Relaxed structures: F-43m AlSb(111)A on P-3c1 Mg4Nb2O9(0001)

4 cells of AlSb(111)A on 3 of Mg4Nb2O9(0001), with [1-10] along [1-100]; the film is strained by +2.1% and +2.1% in the plane and −1.1% along its normal. The learned potential PET-MAD placed the film on the substrate, for up to three pairs of terminations. DFT then relaxed up to 6 Å on each side of the interface, with the rest of the substrate held and the rest of the film rigid, and the same atoms of each slab alone.

The interface (28 Al, 36 Mg, 18 Nb, 81 O and 28 Sb atoms), relaxed in r2SCAN+rVV10:
191
Lattice="0 8.899 0 -7.7067 -4.4495 0 0 0 57.6" pbc="T T F"
Mg -5.14 2.964 6.782
Mg -0.002 2.964 6.782
Mg -2.571 7.414 6.782
O -5.865 -1.524 7.131
O -3.459 0.128 7.13
O -6.092 1.386 7.127
O -0.954 1.386 7.127
O -3.296 2.925 7.131
O -6.028 4.578 7.13
O -0.89 4.578 7.13
O -3.523 5.835 7.127
O -0.728 7.375 7.131
Nb -5.139 -0.003 7.944
Nb -2.571 4.447 7.944
Nb -0.002 8.896 7.944
Mg -2.57 1.481 8.516
Mg -5.139 5.93 8.516
Mg -0.001 5.93 8.516
O -6.963 -3.145 9.443
O -4.383 -1.299 9.446
O -6.643 -0.008 9.444
O -1.505 -0.008 9.444
O -4.394 1.305 9.443
O -6.952 3.15 9.446
O -1.814 3.15 9.446
O -4.074 4.442 9.444
O -1.825 5.754 9.443
Mg -2.57 -1.484 10.309
Mg -5.139 2.966 10.309
Mg -0.001 2.966 10.309
Nb -5.138 0 10.953
Nb 0 0 10.953
Nb -2.569 4.449 10.953
O -6.107 -1.422 11.764
O -3.422 -0.128 11.764
O -5.885 1.55 11.764
O -0.747 1.55 11.764
O -3.538 3.028 11.764
O -5.991 4.321 11.764
O -0.853 4.321 11.764
O -3.316 5.999 11.764
O -0.969 7.477 11.764
Mg -5.138 -2.966 12.713
Mg -2.569 1.483 12.713
Mg 0 5.933 12.713
Mg -2.569 -1.483 13.169
Mg -5.138 2.966 13.169
Mg 0 2.966 13.169
O -6.738 -3.028 14.118
O -4.391 -1.55 14.118
O -6.853 0.128 14.118
O -1.716 0.128 14.118
O -4.169 1.422 14.118
O -6.96 2.9 14.118
O -1.822 2.9 14.118
O -4.285 4.578 14.118
O -1.6 5.871 14.118
Nb -5.138 0 14.917
Nb 0 0 14.917
Nb -2.569 4.449 14.917
Mg -5.138 -2.966 15.609
Mg -2.569 1.483 15.609
Mg 0 5.933 15.609
O -5.883 -1.291 16.426
O -3.647 0 16.426
O -5.883 1.291 16.426
O -0.746 1.291 16.426
O -3.314 3.158 16.426
O -6.216 4.449 16.426
O -1.078 4.449 16.426
O -3.314 5.741 16.426
O -0.746 7.608 16.426
Mg -2.569 -1.483 17.243
Mg -5.138 2.966 17.243
Mg 0 2.966 17.243
Nb -5.138 0 17.934
Nb 0 0 17.934
Nb -2.569 4.449 17.934
O -6.96 -2.9 18.734
O -4.169 -1.422 18.734
O -6.853 -0.128 18.734
O -1.716 -0.128 18.734
O -4.391 1.55 18.734
O -6.738 3.028 18.734
O -1.6 3.028 18.734
O -4.285 4.321 18.734
O -1.822 5.999 18.734
Mg -5.138 -2.966 19.683
Mg -2.569 1.483 19.683
Mg 0 5.933 19.683
Mg -2.569 -1.483 20.139
Mg -5.138 2.966 20.139
Mg 0 2.966 20.139
O -5.885 -1.55 21.087
O -3.422 0.128 21.087
O -6.107 1.422 21.087
O -0.969 1.422 21.087
O -3.316 2.9 21.087
O -5.991 4.578 21.087
O -0.853 4.578 21.087
O -3.538 5.871 21.087
O -0.747 7.349 21.087
Nb -5.096 0.02 21.899
Nb -0.039 0.026 21.899
Nb -2.572 4.403 21.898
Mg 0 5.933 22.44
Mg -5.137 -2.966 22.532
Mg -2.569 1.483 22.702
O -1.464 -0.058 23.347
O -4.456 1.298 23.348
O -1.785 3.211 23.347
O -6.952 -3.177 23.358
O -4.412 -1.289 23.358
O -4.048 4.466 23.358
O -6.738 0.124 23.597
O -7.014 3 23.599
O -1.661 5.775 23.597
Mg -2.552 -1.458 24.349
Mg -0.029 2.969 24.349
Mg -5.124 2.939 24.35
Nb -7.609 -4.349 24.927
Nb -5.1 -0.134 24.928
Nb -2.703 4.484 24.925
Mg 0 5.935 25.162
O -3.356 -0.012 25.5
O -0.878 1.549 25.5
O -3.469 2.915 25.5
O -6.04 -1.538 25.622
O -5.925 4.434 25.625
O -3.448 5.998 25.623
O -5.817 1.46 25.907
O -0.964 4.308 25.907
O -0.928 7.583 25.907
Mg -2.568 1.484 26.543
Mg -5.14 5.929 26.818
Al -5.295 1.604 27.716
Al -1.098 3.799 27.718
Al -1.318 7.963 27.714
Sb -7.66 -3.038 28.431
Sb -3.961 -0.763 28.43
Sb -3.805 3.8 28.435
Sb -7.705 1.498 28.812
Al -3.859 -0.694 31.11
Al -0.038 1.47 31.11
Al -3.811 3.696 31.113
Al -7.704 1.496 31.445
Sb -6.415 -0.782 32.041
Sb -2.57 1.489 32.042
Sb -6.378 3.757 32.04
Sb -2.615 5.959 32.041
Al -6.415 -0.72 34.714
Al -2.562 1.504 34.714
Al -6.415 3.729 34.714
Al -2.562 5.954 34.714
Sb -5.13 -2.945 35.561
Sb -1.277 -0.72 35.561
Sb -5.13 1.505 35.561
Sb -1.277 3.729 35.561
Al -5.13 -2.945 38.236
Al -1.277 -0.72 38.236
Al -5.13 1.504 38.236
Al -1.277 3.729 38.236
Sb -7.699 -2.945 39.082
Sb -3.846 -0.72 39.082
Sb -7.699 1.505 39.082
Sb -3.846 3.729 39.082
Al -7.699 -2.945 41.758
Al -3.846 -0.72 41.758
Al -7.699 1.504 41.758
Al -3.846 3.729 41.758
Sb -6.415 -0.72 42.604
Sb -2.561 1.505 42.604
Sb -6.415 3.729 42.604
Sb -2.561 5.954 42.604
Al -6.415 -0.72 45.279
Al -2.562 1.504 45.279
Al -6.415 3.729 45.279
Al -2.562 5.954 45.279
Sb -1.276 -0.723 45.773
Sb -5.135 -2.936 46.211
Sb -5.137 1.495 46.21
Sb -1.267 3.728 46.208
Al -1.28 -0.728 48.301
Al -5.063 1.649 48.952
Al -1.452 3.726 48.95
Al -5.057 5.815 48.954
Sb -3.737 -0.717 49.617
Sb -0.059 1.401 49.627
Sb -0.064 6.049 49.634
Sb -3.857 3.73 50.083
Al -1.286 -0.72 50.844

The strained slab of F-43m AlSb(111)A alone (28 Al and 28 Sb atoms), relaxed in r2SCAN+rVV10:
56
Lattice="0 8.899 0 -7.7067 -4.4495 0 0 0 35.84" pbc="T T F"
Sb -7.44 -2.961 6.714
Sb -4.007 -1.007 6.707
Al -1.392 -0.578 6.745
Al -4.941 1.473 6.745
Al -1.376 3.548 6.742
Sb -3.981 3.942 6.713
Sb -7.703 1.49 6.798
Al -3.859 -0.743 9.404
Al -0.003 1.486 9.41
Al -3.857 3.711 9.41
Al -0.002 5.935 9.522
Sb -6.418 -0.751 10.322
Sb -2.573 1.485 10.313
Sb -6.418 3.725 10.322
Sb -2.586 5.935 10.322
Al -6.428 -0.737 12.99
Al -2.575 1.487 12.99
Al -6.428 3.712 12.99
Al -2.575 5.937 12.99
Sb -5.144 -2.962 13.837
Sb -1.29 -0.737 13.837
Sb -5.144 1.488 13.837
Sb -1.29 3.712 13.837
Al -5.144 -2.962 16.512
Al -1.29 -0.737 16.512
Al -5.144 1.487 16.512
Al -1.29 3.712 16.512
Sb -3.859 -0.737 17.359
Sb -0.006 1.488 17.359
Sb -3.859 3.713 17.359
Sb -0.006 5.937 17.359
Al -3.859 -0.737 20.034
Al -0.006 1.487 20.034
Al -3.859 3.712 20.034
Al -0.006 5.937 20.034
Sb -6.428 -0.737 20.881
Sb -2.575 1.488 20.881
Sb -6.428 3.712 20.881
Sb -2.575 5.937 20.881
Al -6.428 -0.737 23.556
Al -2.575 1.487 23.556
Al -6.428 3.712 23.556
Al -2.575 5.937 23.556
Sb -1.289 -0.739 24.049
Sb -5.148 -2.953 24.488
Sb -5.15 1.478 24.486
Sb -1.28 3.711 24.485
Al -1.293 -0.745 26.578
Al -5.077 1.632 27.229
Al -1.465 3.709 27.226
Al -5.07 5.798 27.23
Sb -3.75 -0.734 27.894
Sb -0.072 1.384 27.904
Sb -0.077 6.032 27.91
Sb -3.87 3.713 28.359
Al -1.3 -0.736 29.12

The interface (28 Al, 36 Mg, 18 Nb, 81 O and 28 Sb atoms), relaxed in r2SCAN+rVV10:
191
Lattice="0 8.899 0 -7.7067 -4.4495 0 0 0 60.48" pbc="T T F"
Mg -5.14 2.964 7.926
Mg -0.002 2.964 7.926
Mg -2.571 7.414 7.926
O -5.865 -1.524 8.275
O -3.459 0.128 8.274
O -6.092 1.386 8.271
O -0.954 1.386 8.271
O -3.296 2.925 8.275
O -6.028 4.578 8.274
O -0.89 4.578 8.274
O -3.523 5.835 8.271
O -0.728 7.375 8.275
Nb -5.139 -0.003 9.089
Nb -2.571 4.447 9.089
Nb -0.002 8.896 9.089
Mg -2.57 1.481 9.66
Mg -5.139 5.93 9.66
Mg -0.001 5.93 9.66
O -6.963 -3.145 10.587
O -4.383 -1.299 10.59
O -6.643 -0.008 10.588
O -1.505 -0.008 10.588
O -4.394 1.305 10.587
O -6.952 3.15 10.59
O -1.814 3.15 10.59
O -4.074 4.442 10.588
O -1.825 5.754 10.587
Mg -2.57 -1.484 11.454
Mg -5.139 2.966 11.454
Mg -0.001 2.966 11.454
Nb -5.138 0 12.097
Nb 0 0 12.097
Nb -2.569 4.449 12.097
O -6.107 -1.422 12.909
O -3.422 -0.128 12.909
O -5.885 1.55 12.909
O -0.747 1.55 12.909
O -3.538 3.028 12.909
O -5.991 4.321 12.909
O -0.853 4.321 12.909
O -3.316 5.999 12.909
O -0.969 7.477 12.909
Mg -5.138 -2.966 13.857
Mg -2.569 1.483 13.857
Mg 0 5.933 13.857
Mg -2.569 -1.483 14.313
Mg -5.138 2.966 14.313
Mg 0 2.966 14.313
O -6.738 -3.028 15.262
O -4.391 -1.55 15.262
O -6.853 0.128 15.262
O -1.716 0.128 15.262
O -4.169 1.422 15.262
O -6.96 2.9 15.262
O -1.822 2.9 15.262
O -4.285 4.578 15.262
O -1.6 5.871 15.262
Nb -5.138 0 16.062
Nb 0 0 16.062
Nb -2.569 4.449 16.062
Mg -5.138 -2.966 16.753
Mg -2.569 1.483 16.753
Mg 0 5.933 16.753
O -5.883 -1.291 17.57
O -3.647 0 17.57
O -5.883 1.291 17.57
O -0.746 1.291 17.57
O -3.314 3.158 17.57
O -6.216 4.449 17.57
O -1.078 4.449 17.57
O -3.314 5.741 17.57
O -0.746 7.608 17.57
Mg -2.569 -1.483 18.387
Mg -5.138 2.966 18.387
Mg 0 2.966 18.387
Nb -5.138 0 19.079
Nb 0 0 19.079
Nb -2.569 4.449 19.079
O -6.96 -2.9 19.878
O -4.169 -1.422 19.878
O -6.853 -0.128 19.878
O -1.716 -0.128 19.878
O -4.391 1.55 19.878
O -6.738 3.028 19.878
O -1.6 3.028 19.878
O -4.285 4.321 19.878
O -1.822 5.999 19.878
Mg -5.138 -2.966 20.827
Mg -2.569 1.483 20.827
Mg 0 5.933 20.827
Mg -2.569 -1.483 21.283
Mg -5.138 2.966 21.283
Mg 0 2.966 21.283
O -5.885 -1.55 22.232
O -3.422 0.128 22.232
O -6.107 1.422 22.232
O -0.969 1.422 22.232
O -3.316 2.9 22.232
O -5.991 4.578 22.232
O -0.853 4.578 22.232
O -3.538 5.871 22.232
O -0.747 7.349 22.232
Nb -5.134 0.005 23.034
Nb -7.703 4.443 23.033
Nb -2.575 4.45 23.033
Mg -5.143 -2.959 23.717
Mg -2.562 1.487 23.718
Mg -0.002 5.926 23.717
O -4.389 -1.292 24.549
O -4.399 1.303 24.516
O -6.951 3.161 24.518
O -4.066 4.443 24.517
O -1.824 5.749 24.55
O -6.961 -3.141 24.571
O -6.644 -0.008 24.566
O -1.496 -0.001 24.551
O -1.809 3.153 24.568
Mg -5.137 2.969 25.336
Mg -2.572 -1.48 25.493
Mg -0.001 2.97 25.549
Nb -5.145 -0.027 26.031
Nb -0.031 0.026 26.031
Nb -2.537 4.466 26.031
O -3.459 -0.088 26.798
O -3.331 5.953 26.804
O -0.921 7.494 26.802
O -6.054 -1.409 26.897
O -0.774 1.499 26.897
O -5.898 1.562 26.861
O -3.544 3.02 26.86
O -5.978 4.326 26.872
O -0.889 4.371 26.9
Mg -5.09 -2.935 27.559
Mg -2.582 1.434 27.569
Mg -0.043 5.971 27.559
Sb -5.138 2.997 28.562
Al -3.811 0.975 30.324
Al -7.501 2.882 30.353
Al -4.047 5.091 30.36
Al -7.692 -1.476 31.079
Sb -1.381 5.22 31.237
Sb -5.049 -1.376 31.25
Sb -1.227 0.639 31.259
Sb -5.115 2.96 31.687
Al -5.114 -1.473 33.99
Al -1.259 0.735 33.99
Al -1.275 5.192 33.984
Al -5.118 2.969 34.266
Sb -6.403 0.742 34.892
Sb -2.55 2.966 34.892
Sb -6.403 5.191 34.892
Sb -2.55 7.416 34.892
Al -6.403 0.741 37.567
Al -2.55 2.966 37.567
Al -6.403 5.191 37.567
Al -2.55 7.416 37.567
Sb -7.688 -1.483 38.414
Sb -3.835 0.742 38.414
Sb -7.688 2.966 38.414
Sb -3.835 5.191 38.414
Al -7.688 -1.483 41.089
Al -3.834 0.741 41.089
Al -7.688 2.966 41.089
Al -3.834 5.191 41.089
Sb -5.119 -1.483 41.936
Sb -1.266 0.742 41.936
Sb -5.119 2.966 41.936
Sb -1.266 5.191 41.936
Al -5.119 -1.483 44.611
Al -1.265 0.741 44.611
Al -5.119 2.966 44.611
Al -1.265 5.191 44.611
Sb -6.403 0.742 45.457
Sb -2.55 2.966 45.457
Sb -6.403 5.191 45.457
Sb -2.55 7.416 45.457
Al -6.397 0.729 48.137
Al -2.566 2.942 48.137
Al -6.41 5.182 48.134
Al -2.565 7.416 48.138
Sb -7.704 -1.482 48.982
Sb -3.842 0.73 48.961
Sb -7.702 2.941 48.977
Sb -3.826 5.178 48.98
Al -7.35 -2.099 51.563
Al -3.849 0.725 51.641
Al -7.346 3.548 51.561
Al -4.54 5.171 51.556
Sb -1.328 0.721 52.743
Sb -5.095 -1.457 52.76
Sb -5.102 2.904 52.759

The strained slab of F-43m AlSb(111)A alone (28 Al and 28 Sb atoms), relaxed in r2SCAN+rVV10:
56
Lattice="0 8.899 0 -7.7067 -4.4495 0 0 0 38.4" pbc="T T F"
Sb -5.124 3.015 7.002
Al -4.062 1.197 8.929
Al -7.23 3.026 8.929
Al -4.077 4.829 8.927
Al -7.69 -1.429 9.541
Sb -5.032 -1.432 9.665
Sb -1.315 0.715 9.667
Sb -1.315 5.321 9.666
Sb -5.126 3.013 10.555
Al -5.096 -1.443 12.456
Al -1.29 0.754 12.46
Al -1.29 5.259 12.456
Al -5.128 3.006 13.067
Sb -6.413 -3.67 13.442
Sb -2.56 -1.445 13.442
Sb -6.413 0.78 13.442
Sb -2.56 3.005 13.442
Al -6.413 -3.67 16.117
Al -2.56 -1.445 16.117
Al -6.413 0.78 16.117
Al -2.56 3.004 16.117
Sb -7.698 -1.445 16.964
Sb -3.845 0.78 16.964
Sb -7.698 3.005 16.964
Sb -3.845 5.229 16.964
Al -7.698 -1.445 19.639
Al -3.844 0.78 19.639
Al -7.698 3.004 19.639
Al -3.844 5.229 19.639
Sb -5.129 -1.445 20.486
Sb -1.276 0.78 20.486
Sb -5.129 3.005 20.486
Sb -1.276 5.229 20.486
Al -5.129 -1.445 23.161
Al -1.275 0.78 23.161
Al -5.129 3.004 23.161
Al -1.275 5.229 23.161
Sb -6.413 -3.67 24.008
Sb -2.56 -1.445 24.008
Sb -6.413 0.78 24.008
Sb -2.56 3.005 24.008
Al -6.42 -3.679 26.684
Al -2.575 -1.445 26.688
Al -6.407 0.767 26.688
Al -2.576 2.98 26.688
Sb -3.852 0.768 27.511
Sb -0.008 3.006 27.533
Sb -3.836 5.216 27.53
Sb -0.005 7.429 27.527
Al -7.36 -2.06 30.113
Al -7.356 3.587 30.112
Al -4.55 5.21 30.107
Al -3.859 0.763 30.192
Sb -5.105 -1.419 31.31
Sb -1.338 0.759 31.294
Sb -5.112 2.942 31.309
